Relaxed surfaces of GeCo5 (Cmme)

Miller indices refer to the conventional cell with roughly a = 8.4 Å, b = 4.0 Å, c = 8.1 Å. A slab's termination, or an adsorbate's site, needn't be the most stable one. Unless it was free, the lattice is the bulk crystal's, which may come from another functional.

A (001) slab with O added as an adsorbate (60 Co, 12 Ge and 1 O atoms, net moment 108.5 μB), relaxed in r2SCAN with the first 36 atoms held:
73
Lattice="6.0188 4.1825 0 -6.0188 4.1825 0 0 0 28.2313" pbc="T T F"
Ge -5.016 4.182 5.641
Ge -1.003 4.182 5.641
Ge 3.009 4.182 5.641
Co -1.003 1.409 5.921
Co -3.009 2.773 5.921
Co 1.003 2.773 5.921
Co -3.009 5.591 5.921
Co 1.003 5.591 5.921
Co -1.003 6.956 5.921
Co 1.003 1.375 7.813
Co -1.003 2.807 7.813
Co 3.009 2.807 7.813
Co -1.003 5.558 7.813
Co 3.009 5.558 7.813
Co 1.003 6.99 7.813
Co -3.009 4.182 7.863
Co 1.003 4.182 7.863
Co 5.016 4.182 7.863
Co -1.003 1.427 9.805
Co -3.009 2.756 9.805
Co 1.003 2.756 9.805
Co -5.016 4.182 9.802
Co -1.003 4.182 9.802
Co 3.009 4.182 9.802
Co -3.009 5.609 9.805
Co 1.003 5.609 9.805
Co -1.003 6.938 9.805
Ge -3.009 4.182 11.761
Ge 1.003 4.182 11.761
Ge 5.016 4.182 11.761
Co 1.003 1.368 11.877
Co -1.003 2.814 11.877
Co 3.009 2.814 11.877
Co -1.003 5.551 11.877
Co 3.009 5.551 11.877
Co 1.003 6.997 11.877
Co -3.011 2.812 13.848
Co -3.011 5.553 13.848
Co -1.004 1.368 13.856
Co 1.002 2.82 13.857
Co 1.002 5.545 13.857
Co -1.004 6.997 13.856
Ge -5.017 4.182 13.966
Ge -1.005 4.182 13.98
Ge 3.007 4.182 13.967
Co 0.995 1.43 15.921
Co -1.007 2.741 15.94
Co 3.001 2.755 15.921
Co -3.008 4.182 15.909
Co 0.986 4.182 15.948
Co 5.005 4.182 15.932
Co -1.007 5.624 15.94
Co 3.001 5.61 15.921
Co 0.995 6.935 15.921
Co -5.03 4.182 17.84
Co 2.966 4.182 17.837
Co -3.016 2.823 17.898
Co 0.998 2.77 17.949
Co -0.996 4.182 17.852
Co -3.016 5.542 17.898
Co 0.998 5.595 17.949
Co -1.02 1.342 17.953
Co -1.02 7.023 17.953
Co 2.961 2.711 19.806
Co -0.932 2.761 19.781
Co -0.932 5.604 19.781
Co 2.961 5.654 19.806
Co 1.073 1.323 19.864
Co 1.073 7.042 19.864
Ge -2.848 4.182 20.078
Ge 1.028 4.182 20.053
Ge 4.755 4.182 20.132
O -5.748 4.182 21.073

A (001) slab with O added as an adsorbate (60 Co, 12 Ge and 1 O atoms, net moment 108.2 μB), relaxed in r2SCAN with the first 36 atoms held:
73
Lattice="6.0188 4.1825 0 -6.0188 4.1825 0 0 0 28.2313" pbc="T T F"
Ge -5.016 4.182 5.641
Ge -1.003 4.182 5.641
Ge 3.009 4.182 5.641
Co -1.003 1.409 5.921
Co -3.009 2.773 5.921
Co 1.003 2.773 5.921
Co -3.009 5.591 5.921
Co 1.003 5.591 5.921
Co -1.003 6.956 5.921
Co 1.003 1.375 7.813
Co -1.003 2.807 7.813
Co 3.009 2.807 7.813
Co -1.003 5.558 7.813
Co 3.009 5.558 7.813
Co 1.003 6.99 7.813
Co -3.009 4.182 7.863
Co 1.003 4.182 7.863
Co 5.016 4.182 7.863
Co -1.003 1.427 9.805
Co -3.009 2.756 9.805
Co 1.003 2.756 9.805
Co -5.016 4.182 9.802
Co -1.003 4.182 9.802
Co 3.009 4.182 9.802
Co -3.009 5.609 9.805
Co 1.003 5.609 9.805
Co -1.003 6.938 9.805
Ge -3.009 4.182 11.761
Ge 1.003 4.182 11.761
Ge 5.016 4.182 11.761
Co 1.003 1.368 11.877
Co -1.003 2.814 11.877
Co 3.009 2.814 11.877
Co -1.003 5.551 11.877
Co 3.009 5.551 11.877
Co 1.003 6.997 11.877
Co -3.009 2.821 13.85
Co -1.002 1.368 13.857
Co 1.006 2.809 13.855
Co -3.009 5.54 13.851
Co 1.002 5.55 13.857
Co -1.006 6.991 13.855
Ge -5.019 4.177 13.976
Ge -1 4.177 13.976
Ge 3.009 4.18 13.965
Co 1.006 1.413 15.933
Co 3.009 2.739 15.899
Co -0.998 2.75 15.935
Co -3.009 4.183 15.946
Co 1.005 4.188 15.929
Co 5.013 4.188 15.929
Co -1.006 5.596 15.933
Co 3.009 5.619 15.899
Co 0.998 6.933 15.935
Co 3.009 4.18 17.789
Co -3.009 2.774 17.909
Co 0.994 2.82 17.904
Co -4.996 4.165 17.886
Co -1.022 4.165 17.886
Co -3.009 5.582 17.934
Co -0.994 7.002 17.904
Co -1.005 1.362 17.959
Co 1.005 5.545 17.959
Co 0.919 1.467 19.824
Co 3.009 2.906 19.826
Co 3.009 5.363 19.812
Co -0.919 5.65 19.824
Co -1.184 2.805 19.873
Co 1.184 6.987 19.873
Ge 0.907 4.088 20.113
Ge 5.111 4.088 20.113
Ge -3.009 4.657 20.259
O -3.009 2.851 20.856

A (001) slab (60 Co and 12 Ge atoms, net moment 109 μB), relaxed in r2SCAN with the first 36 atoms held:
72
Lattice="6.0188 4.1825 0 -6.0188 4.1825 0 0 0 28.2313" pbc="T T F"
Ge -5.016 4.182 5.641
Ge -1.003 4.182 5.641
Ge 3.009 4.182 5.641
Co -1.003 1.409 5.921
Co -3.009 2.773 5.921
Co 1.003 2.773 5.921
Co -3.009 5.591 5.921
Co 1.003 5.591 5.921
Co -1.003 6.956 5.921
Co 1.003 1.375 7.813
Co -1.003 2.807 7.813
Co 3.009 2.807 7.813
Co -1.003 5.558 7.813
Co 3.009 5.558 7.813
Co 1.003 6.99 7.813
Co -3.009 4.182 7.863
Co 1.003 4.182 7.863
Co 5.016 4.182 7.863
Co -1.003 1.427 9.805
Co -3.009 2.756 9.805
Co 1.003 2.756 9.805
Co -5.016 4.182 9.802
Co -1.003 4.182 9.802
Co 3.009 4.182 9.802
Co -3.009 5.609 9.805
Co 1.003 5.609 9.805
Co -1.003 6.938 9.805
Ge -3.009 4.182 11.761
Ge 1.003 4.182 11.761
Ge 5.016 4.182 11.761
Co 1.003 1.368 11.877
Co -1.003 2.814 11.877
Co 3.009 2.814 11.877
Co -1.003 5.551 11.877
Co 3.009 5.551 11.877
Co 1.003 6.997 11.877
Co -1.003 1.367 13.853
Co -3.009 2.815 13.853
Co 1.003 2.814 13.853
Co -3.009 5.549 13.853
Co 1.003 5.549 13.853
Co -1.003 6.997 13.853
Ge -5.016 4.182 13.971
Ge -1.003 4.182 13.971
Ge 3.009 4.181 13.971
Co 1.003 1.425 15.926
Co -1.003 2.755 15.926
Co 3.009 2.755 15.926
Co -3.009 4.182 15.929
Co 1.003 4.182 15.93
Co 5.015 4.182 15.93
Co -1.003 5.608 15.926
Co 3.009 5.608 15.925
Co 1.003 6.938 15.926
Co -1.003 1.377 17.917
Co -3.009 2.803 17.916
Co 1.002 2.803 17.919
Co -5.015 4.182 17.874
Co -1.003 4.182 17.874
Co 3.009 4.181 17.872
Co -3.009 5.559 17.918
Co 1.003 5.559 17.917
Co -1.002 6.986 17.919
Co 1.003 1.41 19.813
Co -1.004 2.768 19.814
Co 3.009 2.772 19.812
Co -1.003 5.593 19.813
Co 3.009 5.594 19.814
Co 1.004 6.951 19.814
Ge -3.009 4.182 20.091
Ge 1.002 4.181 20.092
Ge 5.016 4.181 20.092
